Relaxed structures: P6422 TaSi2(10-11) on R-3c GaF3(11-20)

2 cells of TaSi2(10-11) on 2 of GaF3(11-20), with [11-2-3] along [1-100]; the film is strained by +3.3% and −3.6% in the plane and +0.0% along its normal. The learned potential PET-MAD placed the film on the substrate, for up to three pairs of terminations. DFT then relaxed up to 6 Å on each side of the interface, with the rest of the substrate held and the rest of the film rigid, and the same atoms of each slab alone.

The interface (96 F, 32 Ga, 48 Si and 24 Ta atoms), relaxed in r2SCAN+rVV10:
200
Lattice="-4.4803 7.0631 0 -5.9298 -7.0631 0 0 0 48" pbc="T T F"
F -7.124 -0.737 7.172
F -1.919 -0.737 7.172
F -3.919 -2.847 7.298
F -3.194 4.216 7.298
F -7.596 1.771 8.002
F -2.391 1.771 8.002
Ga -3.019 -3.491 8.624
Ga -7.773 -0.026 8.604
Ga -2.568 -0.026 8.604
Ga -2.295 3.572 8.624
F -6.55 -3.912 9.348
F -9.434 0.397 9.344
F -4.229 0.397 9.344
F -5.825 3.151 9.348
F -7.974 -1.762 9.422
F -2.769 -1.762 9.422
F -4.016 -4.039 10.107
F -6.746 0.489 10.074
F -1.541 0.489 10.074
F -3.291 3.024 10.107
F -5.374 -1.769 10.333
F -4.649 5.294 10.333
Ga -5.597 -3.524 10.961
Ga -10.38 -0.011 10.964
Ga -5.175 -0.011 10.964
Ga -4.872 3.539 10.961
F -5.766 -5.298 11.576
F -5.041 1.766 11.576
F -8.784 -0.455 11.841
F -3.579 -0.455 11.841
F -7.181 -3.071 11.854
F -6.456 3.992 11.854
F -4.571 -3.073 12.498
F -6.204 -0.471 12.496
F -0.999 -0.471 12.496
F -3.847 3.99 12.498
F -7.626 1.767 12.751
F -2.421 1.767 12.751
Ga -2.965 -3.532 13.396
Ga -7.808 0 13.396
Ga -2.603 0 13.396
Ga -2.24 3.532 13.396
F -7.989 -1.766 14.053
F -2.784 -1.766 14.053
F -6.564 -4.012 14.274
F -9.414 0.481 14.274
F -4.209 0.481 14.274
F -5.839 3.051 14.274
F -3.961 -4.012 14.932
F -6.811 0.481 14.932
F -1.606 0.481 14.932
F -3.237 3.051 14.932
F -5.386 -1.766 15.153
F -4.662 5.297 15.153
Ga -5.567 -3.532 15.81
Ga -5.205 0 15.81
Ga 0 0 15.81
Ga -4.843 3.532 15.81
F -5.749 -5.297 16.468
F -5.024 1.766 16.468
F -7.174 -3.051 16.689
F -8.804 -0.481 16.689
F -3.599 -0.481 16.689
F -6.449 4.012 16.689
F -4.571 -3.051 17.346
F -6.201 -0.481 17.346
F -0.996 -0.481 17.346
F -3.846 4.012 17.346
F -7.626 1.766 17.567
F -2.421 1.766 17.567
Ga -2.965 -3.532 18.225
Ga -7.808 0 18.225
Ga -2.603 0 18.225
Ga -2.24 3.532 18.225
F -7.989 -1.766 18.882
F -2.784 -1.766 18.882
F -6.564 -4.012 19.103
F -9.414 0.481 19.103
F -4.209 0.481 19.103
F -5.839 3.051 19.103
F -3.961 -4.012 19.761
F -6.811 0.481 19.761
F -1.606 0.481 19.761
F -3.237 3.051 19.761
F -5.386 -1.766 19.982
F -4.662 5.297 19.982
Ga -5.567 -3.532 20.639
Ga -5.205 0 20.639
Ga 0 0 20.639
Ga -4.843 3.532 20.639
F -5.749 -5.299 21.281
F -5.006 1.755 21.286
F -8.787 -0.456 21.495
F -3.629 -0.474 21.544
F -7.119 -3.079 21.623
F -6.39 3.97 21.631
F -4.537 -3.083 22.145
F -3.808 3.983 22.145
F -6.174 -0.488 22.151
F -1.041 -0.47 22.151
F -7.548 1.781 22.427
F -2.415 1.766 22.472
Ga -7.727 0.009 23.015
Ga -3.001 -3.541 23.139
Ga -2.68 0 23.07
Ga -2.25 3.538 23.117
F -2.833 -1.761 23.728
F -8.128 -1.711 23.699
F -9.387 0.595 23.727
F -4.127 0.474 24.171
F -6.019 3.008 24.21
F -6.747 -3.898 24.264
F -5.456 -1.668 24.311
F -1.531 0.384 24.52
F -4.813 5.107 24.523
F -4.13 -3.916 24.616
F -3.337 3.06 24.572
F -6.901 0.4 24.655
Ga -4.391 6.795 25.006
Ga -5.583 -3.045 25.594
Ga -5.285 -0.192 25.62
Ga -4.82 3.44 25.634
F -5.765 -5.59 26.048
F -5.261 1.659 26.232
F -9.227 -0.808 26.291
F -2.625 1.527 26.355
F -1.815 -1.268 26.609
F -7.16 3.486 26.732
Si -2.946 -2.128 27.574
Si -5.717 -5.781 27.753
Ta -5.384 -1.587 28.018
Si -4.229 3.86 28.007
Si -7.22 0.214 28.124
Ta -2.399 1.954 28.171
Ta -0.786 -0.881 28.752
Ta -8.171 2.522 28.764
Si -6.22 -3.844 29.099
Si -3.291 -0.309 29.196
Ta -8.119 -2.087 29.276
Ta -5.13 1.519 29.261
Si -6.183 3.887 29.628
Si -9.091 0.273 29.805
Si -4.132 -2.507 30.316
Si -6.031 -0.757 30.441
Si -1.159 1.028 30.4
Si -3.069 2.782 30.514
Si -7.007 1.554 31.033
Si -4.058 5.079 31.055
Ta -5.008 -4.825 31.516
Si -7.009 -3.084 31.507
Ta -2.055 -1.304 31.506
Si -4.062 0.438 31.516
Ta -7.961 -0.698 32.164
Ta -5.005 2.826 32.16
Ta -4.923 -1.81 32.712
Ta -1.962 1.727 32.748
Si -7.468 3.449 32.743
Si -4.503 6.971 32.744
Si -5.925 0.595 33.26
Si -2.96 4.127 33.26
Si -8.349 1.258 33.841
Si -5.384 4.789 33.841
Si -5.794 -4.051 33.929
Si -2.829 -0.519 33.929
Si -6.798 -1.726 34.532
Si -3.833 1.806 34.532
Si -3.835 -2.834 35.024
Si -0.87 0.697 35.024
Ta -9.285 -1.053 35.058
Ta -6.32 2.478 35.058
Ta -7.733 -3.969 35.633
Ta -4.769 -0.437 35.633
Ta -4.71 -5.069 36.211
Ta -1.746 -1.538 36.211
Si -7.243 0.166 36.197
Si -4.279 3.698 36.197
Si -5.701 -2.688 36.746
Si -2.736 0.843 36.746
Si -8.126 -1.988 37.288
Si -5.161 1.544 37.288
Si -10.046 -0.241 37.419
Si -7.081 3.29 37.419
Si -6.54 -5.015 38.065
Si -3.575 -1.483 38.065
Ta -6.106 -0.756 38.426
Ta -3.141 2.776 38.426
Si -8.056 1.008 38.496
Si -5.091 4.539 38.496
Ta -4.547 -3.655 39.184
Ta -1.582 -0.123 39.184
Si -7.065 -3.12 39.482
Si -4.1 0.412 39.482
Ta -8.907 -1.292 39.654
Ta -5.942 2.239 39.654
Si -5.318 -5.977 40.233
Si -2.353 -2.446 40.233
Si -7.096 0.2 40.815
Si -4.131 3.731 40.815
Si -5.766 -1.859 40.907
Si -2.801 1.673 40.907

The strained slab of P6422 TaSi2(10-11) alone (48 Si and 24 Ta atoms), relaxed in r2SCAN+rVV10:
72
Lattice="-4.4803 7.0631 0 -5.9298 -7.0631 0 0 0 26.88" pbc="T T F"
Si -5.845 -5.746 6.765
Si -2.88 -2.215 6.765
Si -7.225 0.304 7.249
Si -4.26 3.836 7.249
Ta -5.387 -1.527 7.335
Ta -2.422 2.005 7.335
Ta -3.773 -4.438 7.863
Ta -0.808 -0.907 7.863
Si -6.257 -3.846 8.255
Si -3.292 -0.315 8.255
Ta -8.126 -2.025 8.425
Ta -5.162 1.507 8.425
Si -9.174 0.351 8.829
Si -6.209 3.882 8.829
Si -4.143 -2.471 9.497
Si -1.178 1.06 9.497
Si -6.054 -0.733 9.642
Si -3.089 2.799 9.642
Si -7.057 1.581 10.179
Si -4.092 5.113 10.179
Ta -5.049 -4.815 10.671
Si -7.051 -3.058 10.672
Ta -2.084 -1.284 10.671
Si -4.086 0.474 10.672
Ta -8.006 -0.668 11.311
Ta -5.041 2.864 11.311
Si -3.025 -3.591 11.892
Ta -4.957 -1.78 11.889
Si -0.06 -0.06 11.892
Ta -1.992 1.752 11.889
Si -5.966 0.628 12.412
Si -3.001 4.16 12.412
Si -8.389 1.291 12.994
Si -5.424 4.823 12.994
Si -5.835 -4.018 13.082
Si -2.87 -0.486 13.082
Si -6.839 -1.692 13.684
Si -3.874 1.839 13.684
Si -3.876 -2.801 14.177
Ta -9.326 -1.02 14.211
Si -0.911 0.731 14.177
Ta -6.361 2.511 14.211
Ta -7.774 -3.935 14.786
Ta -4.809 -0.404 14.786
Si -7.284 0.2 15.349
Si -4.319 3.731 15.349
Ta -4.751 -5.036 15.363
Ta -1.786 -1.505 15.363
Si -5.742 -2.655 15.899
Si -2.777 0.877 15.899
Si -8.167 -1.955 16.441
Si -5.202 1.577 16.441
Si -10.086 -0.208 16.571
Si -7.122 3.323 16.571
Si -6.581 -4.981 17.218
Si -3.616 -1.45 17.218
Ta -6.146 -0.723 17.578
Si -8.097 1.041 17.648
Ta -3.182 2.809 17.578
Si -5.132 4.572 17.648
Ta -4.588 -3.621 18.336
Ta -1.623 -0.09 18.336
Si -7.105 -3.087 18.635
Si -4.14 0.445 18.635
Ta -8.948 -1.259 18.806
Ta -5.983 2.273 18.806
Si -5.359 -5.944 19.385
Si -2.394 -2.412 19.385
Si -7.137 0.233 19.968
Si -4.172 3.765 19.968
Si -5.806 -1.825 20.06
Si -2.841 1.706 20.06

The interface (96 F, 32 Ga, 48 Si and 24 Ta atoms), relaxed in r2SCAN+rVV10:
200
Lattice="-4.4803 7.0631 0 -5.9298 -7.0631 0 0 0 48" pbc="T T F"
F -7.124 -0.737 6.932
F -1.919 -0.737 6.932
F -3.919 -2.847 7.058
F -3.194 4.216 7.058
F -7.596 1.771 7.761
F -2.391 1.771 7.761
Ga -3.019 -3.491 8.384
Ga -7.773 -0.026 8.363
Ga -2.568 -0.026 8.363
Ga -2.295 3.572 8.384
F -6.55 -3.912 9.108
F -9.434 0.397 9.104
F -4.229 0.397 9.104
F -5.825 3.151 9.108
F -7.974 -1.762 9.181
F -2.769 -1.762 9.181
F -6.746 0.489 9.834
F -1.541 0.489 9.834
F -4.016 -4.039 9.866
F -3.291 3.024 9.866
F -5.374 -1.769 10.093
F -4.649 5.294 10.093
Ga -5.597 -3.524 10.721
Ga -10.38 -0.011 10.723
Ga -5.175 -0.011 10.723
Ga -4.872 3.539 10.721
F -5.766 -5.298 11.336
F -5.041 1.766 11.336
F -7.181 -3.071 11.614
F -8.784 -0.455 11.601
F -3.579 -0.455 11.601
F -6.456 3.992 11.614
F -4.571 -3.073 12.258
F -6.204 -0.471 12.255
F -0.999 -0.471 12.255
F -3.847 3.99 12.258
F -7.626 1.767 12.51
F -2.421 1.767 12.51
Ga -2.965 -3.532 13.155
Ga -7.808 0 13.155
Ga -2.603 0 13.155
Ga -2.24 3.532 13.155
F -7.989 -1.766 13.813
F -2.784 -1.766 13.813
F -6.564 -4.012 14.034
F -9.414 0.481 14.034
F -4.209 0.481 14.034
F -5.839 3.051 14.034
F -3.961 -4.012 14.691
F -6.811 0.481 14.691
F -1.606 0.481 14.691
F -3.237 3.051 14.691
F -5.386 -1.766 14.912
F -4.662 5.297 14.912
Ga -5.567 -3.532 15.57
Ga -5.205 0 15.57
Ga 0 0 15.57
Ga -4.843 3.532 15.57
F -5.749 -5.297 16.227
F -5.024 1.766 16.227
F -7.174 -3.051 16.448
F -8.804 -0.481 16.448
F -3.599 -0.481 16.448
F -6.449 4.012 16.448
F -4.571 -3.051 17.106
F -6.201 -0.481 17.106
F -0.996 -0.481 17.106
F -3.846 4.012 17.106
F -7.626 1.766 17.327
F -2.421 1.766 17.327
Ga -2.965 -3.532 17.984
Ga -7.808 0 17.984
Ga -2.603 0 17.984
Ga -2.24 3.532 17.984
F -7.989 -1.766 18.642
F -2.784 -1.766 18.642
F -6.564 -4.012 18.863
F -9.414 0.481 18.863
F -4.209 0.481 18.863
F -5.839 3.051 18.863
F -3.961 -4.012 19.52
F -6.811 0.481 19.52
F -1.606 0.481 19.52
F -3.237 3.051 19.52
F -5.386 -1.766 19.741
F -4.662 5.297 19.741
Ga -5.567 -3.532 20.399
Ga -5.205 0 20.399
Ga 0 0 20.399
Ga -4.843 3.532 20.399
F -5.748 -5.301 21.048
F -5.013 1.758 21.047
F -7.143 -3.066 21.319
F -8.825 -0.47 21.3
F -3.615 -0.514 21.253
F -6.418 3.977 21.332
F -4.545 -3.098 21.919
F -6.226 -0.462 21.927
F -1.019 -0.477 21.918
F -3.83 3.99 21.918
F -2.433 1.757 22.11
F -7.609 1.741 22.205
Ga -7.833 -0.024 22.836
Ga -2.647 -0.006 22.757
Ga -7.444 3.512 22.839
Ga -2.228 3.501 22.828
F -8.054 -1.785 23.474
F -2.799 -1.769 23.451
F -4.227 0.45 23.708
F -6.638 -3.995 23.847
F -9.419 0.411 23.786
F -5.898 3.058 23.874
F -5.406 -1.868 24.205
F -3.932 -4.086 24.348
F -1.718 0.536 24.273
F -3.276 3.013 24.3
F -6.879 0.409 24.402
F -4.847 5.361 24.614
Ga -5.257 -0.209 25.15
Ga -0.19 0.026 25.206
Ga -5.439 -3.478 25.299
Ga -4.816 3.504 25.32
F -5.92 -5.338 25.825
F -5.007 1.587 26.061
F -9.393 -0.448 26.632
F -1.598 -0.217 26.663
F -6.814 3.393 26.716
F -8.168 -2.942 26.792
Si -5.324 -0.844 27.438
Si -3.822 3.736 27.417
Si -5.048 -3.096 27.691
Si -2.018 0.906 28.009
Si -6.523 3.285 28.391
Si -9.385 -0.246 28.478
Ta -4.562 1.42 28.506
Ta -7.419 -2.078 28.667
Ta -3.094 -1.412 29.075
Ta -5.963 -4.98 29.212
Ta -7.382 0.979 29.685
Si -2.512 2.709 29.707
Ta -4.408 4.533 29.69
Si -5.509 -0.814 29.867
Si -3.889 -3.716 30.14
Si -1.011 -0.209 30.076
Si -6.308 -3.031 30.825
Si -3.372 0.475 30.788
Si -8.283 -1.275 30.907
Si -5.293 2.275 30.861
Si -9.265 1.025 31.468
Si -6.318 4.569 31.463
Ta -4.287 -1.824 32
Si -6.304 -0.053 32.035
Ta -1.325 1.692 31.976
Si -3.335 3.449 31.978
Ta -7.237 2.316 32.589
Ta -4.271 5.842 32.606
Si -5.218 -4.152 33.208
Ta -7.168 -2.333 33.174
Si -2.253 -0.621 33.208
Ta -4.203 1.198 33.174
Si -8.177 0.084 33.711
Si -5.212 3.616 33.711
Si -6.12 -6.316 34.293
Si -3.155 -2.785 34.293
Si -5.081 -1.03 34.381
Si -2.116 2.502 34.381
Si -6.085 1.295 34.984
Si -3.12 4.827 34.984
Si -6.087 -3.345 35.476
Si -3.122 0.187 35.476
Ta -8.572 1.967 35.51
Ta -5.607 5.499 35.51
Ta -7.022 -0.943 36.07
Ta -4.057 2.588 36.07
Si -9.481 -0.356 36.636
Si -6.517 3.176 36.636
Ta -4.025 -2.045 36.659
Ta -1.06 1.486 36.659
Si -7.952 -3.169 37.213
Si -4.987 0.363 37.213
Si -7.393 1.018 37.75
Si -4.428 4.55 37.75
Si -4.875 -4.286 37.838
Si -1.91 -0.755 37.838
Si -5.879 -1.955 38.555
Si -2.914 1.577 38.555
Si -5.869 -6.591 38.823
Si -2.905 -3.06 38.823
Ta -8.368 -1.228 38.955
Ta -5.403 2.303 38.955
Ta -6.769 -4.236 39.583
Ta -3.805 -0.704 39.583
Si -6.226 0.038 40.074
Ta -8.244 1.694 40.056
Si -3.261 3.57 40.074
Ta -5.279 5.225 40.056
Si -4.732 -2.94 40.658
Si -1.768 0.591 40.658
Si -9.785 -0.016 41.14
Si -6.82 3.515 41.14

The strained slab of P6422 TaSi2(10-11) alone (48 Si and 24 Ta atoms), relaxed in r2SCAN+rVV10:
72
Lattice="-4.4803 7.0631 0 -5.9298 -7.0631 0 0 0 26.88" pbc="T T F"
Si -6.095 -0.491 6.535
Si -3.124 3.037 6.536
Si -5.12 -2.8 7.114
Si -2.154 0.729 7.114
Si -9.551 -0.279 7.633
Si -6.585 3.252 7.633
Ta -7.706 -2.159 7.67
Ta -4.74 1.372 7.67
Ta -6.082 -5.008 8.217
Ta -3.116 -1.476 8.217
Ta -7.477 0.923 8.787
Ta -4.512 4.454 8.787
Si -5.583 -0.93 8.866
Si -2.618 2.602 8.867
Si -4.023 -3.769 9.251
Si -1.058 -0.238 9.252
Si -6.461 -3.076 9.886
Si -3.496 0.456 9.887
Si -8.391 -1.313 9.997
Si -5.426 2.219 9.997
Si -9.383 0.998 10.556
Si -6.418 4.529 10.556
Ta -4.409 -1.878 11.089
Si -6.422 -0.1 11.103
Ta -1.444 1.654 11.089
Si -3.457 3.432 11.103
Ta -7.358 2.282 11.699
Ta -4.393 5.813 11.699
Si -5.335 -4.188 12.303
Ta -7.285 -2.369 12.269
Si -2.37 -0.656 12.303
Ta -4.32 1.162 12.269
Si -8.294 0.049 12.806
Si -5.329 3.58 12.806
Si -6.237 -6.352 13.388
Si -3.272 -2.82 13.388
Si -5.198 -1.066 13.476
Si -2.233 2.466 13.476
Si -6.202 1.259 14.079
Si -3.237 4.791 14.079
Si -6.204 -3.381 14.571
Si -3.239 0.151 14.571
Ta -8.689 1.932 14.605
Ta -5.724 5.463 14.605
Ta -7.139 -0.979 15.165
Ta -4.174 2.553 15.165
Si -9.598 -0.392 15.731
Si -6.634 3.14 15.731
Ta -4.142 -2.081 15.754
Ta -1.177 1.451 15.754
Si -8.069 -3.204 16.308
Si -5.104 0.327 16.308
Si -7.51 0.982 16.845
Si -4.545 4.514 16.845
Si -4.992 -4.322 16.933
Si -2.027 -0.79 16.933
Si -5.996 -1.99 17.65
Si -3.031 1.541 17.65
Si -5.987 -6.627 17.918
Si -3.022 -3.095 17.918
Ta -8.485 -1.264 18.05
Ta -5.52 2.268 18.05
Ta -6.887 -4.272 18.678
Ta -3.922 -0.74 18.678
Si -6.343 0.003 19.169
Ta -8.361 1.658 19.151
Si -3.378 3.534 19.169
Ta -5.396 5.19 19.151
Si -4.849 -2.976 19.753
Si -1.885 0.556 19.753
Si -9.902 -0.052 20.235
Si -6.937 3.48 20.235

The interface (96 F, 32 Ga, 48 Si and 24 Ta atoms), relaxed in r2SCAN+rVV10:
200
Lattice="-4.4803 7.0631 0 -5.9298 -7.0631 0 0 0 48" pbc="T T F"
F -7.124 -0.737 7.086
F -1.919 -0.737 7.086
F -3.919 -2.847 7.212
F -3.194 4.216 7.212
F -7.596 1.771 7.915
F -2.391 1.771 7.915
Ga -3.019 -3.491 8.538
Ga -7.773 -0.026 8.517
Ga -2.568 -0.026 8.517
Ga -2.295 3.572 8.538
F -6.55 -3.912 9.262
F -7.974 -1.762 9.336
F -2.769 -1.762 9.336
F -9.434 0.397 9.258
F -4.229 0.397 9.258
F -5.825 3.151 9.262
F -4.016 -4.039 10.02
F -6.746 0.489 9.988
F -1.541 0.489 9.988
F -3.291 3.024 10.02
F -5.374 -1.769 10.247
F -4.649 5.294 10.247
Ga -5.597 -3.524 10.875
Ga -10.38 -0.011 10.877
Ga -5.175 -0.011 10.877
Ga -4.872 3.539 10.875
F -5.766 -5.298 11.49
F -5.041 1.766 11.49
F -7.181 -3.071 11.768
F -8.784 -0.455 11.755
F -3.579 -0.455 11.755
F -6.456 3.992 11.768
F -4.571 -3.073 12.412
F -6.204 -0.471 12.41
F -0.999 -0.471 12.41
F -3.847 3.99 12.412
F -7.626 1.767 12.664
F -2.421 1.767 12.664
Ga -2.965 -3.532 13.309
Ga -7.808 0 13.309
Ga -2.603 0 13.309
Ga -2.24 3.532 13.309
F -7.989 -1.766 13.967
F -2.784 -1.766 13.967
F -6.564 -4.012 14.188
F -9.414 0.481 14.188
F -4.209 0.481 14.188
F -5.839 3.051 14.188
F -3.961 -4.012 14.845
F -6.811 0.481 14.845
F -1.606 0.481 14.845
F -3.237 3.051 14.845
F -5.386 -1.766 15.066
F -4.662 5.297 15.066
Ga -5.567 -3.532 15.724
Ga -5.205 0 15.724
Ga 0 0 15.724
Ga -4.843 3.532 15.724
F -5.749 -5.297 16.381
F -5.024 1.766 16.381
F -7.174 -3.051 16.602
F -8.804 -0.481 16.602
F -3.599 -0.481 16.602
F -6.449 4.012 16.602
F -4.571 -3.051 17.26
F -6.201 -0.481 17.26
F -0.996 -0.481 17.26
F -3.846 4.012 17.26
F -7.626 1.766 17.481
F -2.421 1.766 17.481
Ga -2.965 -3.532 18.139
Ga -7.808 0 18.139
Ga -2.603 0 18.139
Ga -2.24 3.532 18.139
F -7.989 -1.766 18.796
F -2.784 -1.766 18.796
F -6.564 -4.012 19.017
F -9.414 0.481 19.017
F -4.209 0.481 19.017
F -5.839 3.051 19.017
F -3.961 -4.012 19.674
F -6.811 0.481 19.674
F -1.606 0.481 19.674
F -3.237 3.051 19.674
F -5.386 -1.766 19.896
F -4.662 5.297 19.896
Ga -5.567 -3.532 20.553
Ga -5.205 0 20.553
Ga 0 0 20.553
Ga -4.843 3.532 20.553
F -5.734 -5.304 21.198
F -5.016 1.765 21.191
F -3.569 -0.495 21.351
F -7.159 -3.056 21.453
F -8.833 -0.437 21.468
F -6.409 3.999 21.464
F -4.504 -3.117 22.065
F -0.965 -0.507 22.083
F -6.259 -0.436 22.087
F -3.853 3.982 22.089
F -2.354 1.78 22.265
F -7.567 1.752 22.413
Ga -2.57 0.011 22.87
Ga -7.906 0.007 23.03
Ga -7.354 3.542 23.011
Ga -2.267 3.523 22.994
F -8.088 -1.762 23.593
F -2.827 -1.721 23.575
F -4.222 0.63 23.554
F -6.564 -3.961 23.817
F -9.454 0.443 24.075
F -5.833 3.238 24.091
F -5.52 -1.757 24.345
F -3.912 -4.079 24.465
F -1.708 0.453 24.467
F -6.901 0.368 24.603
F -3.234 3.075 24.557
Ga -5.134 -0.023 24.987
F -4.615 5.34 25.091
Ga -5.458 -3.439 25.258
Ga -0.216 0.104 25.609
Ga -4.743 3.517 25.746
F -5.057 1.557 25.929
F -6.176 -5.054 25.969
F -3.853 -0.777 25.963
F -7.38 -2.502 26.098
F -6.559 3.548 26.714
F -9.086 0.279 26.793
Si -4.593 -2.765 27.449
Si -6.803 -2.137 27.602
Si -1.497 -0.564 27.703
Si -2.979 1.243 27.851
Si -4.112 3.586 28.196
Si -7.111 0.045 28.459
Ta -6.765 4.175 28.731
Ta -9.654 0.674 28.839
Si -7.179 -4.55 28.908
Si -4.109 -1.006 28.962
Ta -5.09 1.304 29.483
Ta -8.159 -2.219 29.666
Si -4.697 5.444 29.855
Ta -5.105 -3.388 30.048
Si -7.626 1.916 30.021
Ta -2.079 0.175 30.162
Si -6.067 -0.958 30.532
Si -3.1 2.553 30.607
Si -5.564 3.265 31.13
Si -2.994 -2.074 31.229
Si -8.532 -0.193 31.163
Si -5.955 -5.598 31.263
Si -6.939 -3.258 31.888
Si -4.013 0.263 31.875
Si -3.989 -4.373 32.336
Si -1.006 -0.85 32.344
Ta -3.498 4.478 32.335
Ta -6.472 0.952 32.35
Ta -4.912 -2 32.978
Ta -1.955 1.541 32.979
Ta -9.331 0.425 33.541
Ta -6.367 3.956 33.541
Si -7.382 -1.394 33.575
Si -4.417 2.137 33.575
Si -5.861 -4.221 34.079
Si -2.896 -0.689 34.079
Si -5.319 -0.026 34.661
Si -7.245 1.728 34.748
Si -2.354 3.505 34.661
Si -4.28 5.26 34.748
Si -3.769 -3.01 35.351
Si -0.804 0.522 35.351
Ta -6.256 -2.331 35.835
Si -8.246 -0.576 35.834
Ta -3.292 1.2 35.835
Si -5.282 2.955 35.834
Ta -4.712 -5.246 36.422
Ta -1.747 -1.714 36.422
Si -7.184 -4.637 37.015
Si -4.22 -1.106 37.015
Ta -6.174 0.713 37.03
Ta -3.209 4.244 37.03
Si -10.105 -0.423 37.557
Si -7.14 3.109 37.557
Si -5.076 -3.298 38.068
Si -2.112 0.233 38.068
Si -7.014 -1.527 38.182
Si -4.049 2.005 38.182
Si -8.026 0.786 38.942
Si -5.061 4.317 38.942
Ta -6.044 -5.557 39.282
Ta -3.079 -2.026 39.282
Si -5.024 -0.324 39.365
Si -2.06 3.208 39.365
Ta -8.946 -1.474 39.9
Ta -5.981 2.057 39.9
Ta -5.893 -2.611 40.323
Ta -2.928 0.92 40.323
Si -3.922 -4.265 40.452
Si -0.957 -0.734 40.452
Si -6.864 -0.261 40.952
Si -3.899 3.271 40.952

The strained slab of P6422 TaSi2(10-11) alone (48 Si and 24 Ta atoms), relaxed in r2SCAN+rVV10:
72
Lattice="-4.4803 7.0631 0 -5.9298 -7.0631 0 0 0 26.88" pbc="T T F"
Si -4.382 -4.2 6.778
Si -5.96 -2.385 6.799
Si -1.417 -0.668 6.778
Si -2.995 1.145 6.799
Si -7.258 0.079 7.449
Si -4.293 3.611 7.449
Si -7.149 -4.523 7.841
Si -4.185 -0.992 7.841
Ta -9.771 0.688 7.977
Ta -6.806 4.22 7.977
Ta -8.11 -2.2 8.508
Ta -5.145 1.332 8.508
Si -7.668 1.943 9.059
Si -4.703 5.475 9.06
Ta -5.099 -3.294 9.221
Ta -2.134 0.237 9.221
Si -6.084 -0.889 9.586
Si -3.119 2.643 9.586
Si -8.522 -0.245 10.204
Si -5.557 3.286 10.204
Si -5.958 -5.553 10.31
Si -2.993 -2.021 10.31
Si -7.01 -3.22 10.908
Si -4.045 0.311 10.908
Si -3.999 -4.361 11.419
Si -1.034 -0.829 11.419
Ta -6.495 0.967 11.433
Ta -3.53 4.499 11.433
Ta -4.944 -1.968 12.023
Ta -1.979 1.564 12.023
Si -7.403 -1.365 12.643
Ta -9.353 0.453 12.609
Si -4.438 2.166 12.643
Ta -6.388 3.985 12.609
Si -5.882 -4.192 13.147
Si -2.917 -0.66 13.147
Si -5.34 0.002 13.729
Si -2.376 3.534 13.729
Si -7.266 1.757 13.816
Si -4.301 5.288 13.816
Si -3.79 -2.981 14.419
Si -0.825 0.551 14.419
Ta -6.278 -2.303 14.903
Si -8.268 -0.547 14.902
Ta -3.313 1.229 14.903
Si -5.303 2.984 14.902
Ta -4.733 -5.217 15.49
Ta -1.768 -1.685 15.49
Si -7.206 -4.608 16.083
Si -4.241 -1.077 16.083
Ta -6.195 0.741 16.098
Ta -3.23 4.273 16.098
Si -10.127 -0.394 16.625
Si -7.162 3.138 16.625
Si -5.098 -3.269 17.136
Si -2.133 0.262 17.136
Si -7.035 -1.498 17.25
Si -4.07 2.034 17.25
Si -8.047 0.815 18.011
Si -5.082 4.346 18.011
Ta -6.065 -5.528 18.35
Ta -3.1 -1.997 18.35
Si -5.046 -0.295 18.433
Si -2.081 3.236 18.433
Ta -8.967 -1.446 18.967
Ta -6.002 2.086 18.967
Ta -5.914 -2.583 19.391
Ta -2.949 0.949 19.391
Si -3.944 -4.236 19.52
Si -0.979 -0.705 19.52
Si -6.885 -0.232 20.02
Si -3.921 3.299 20.02
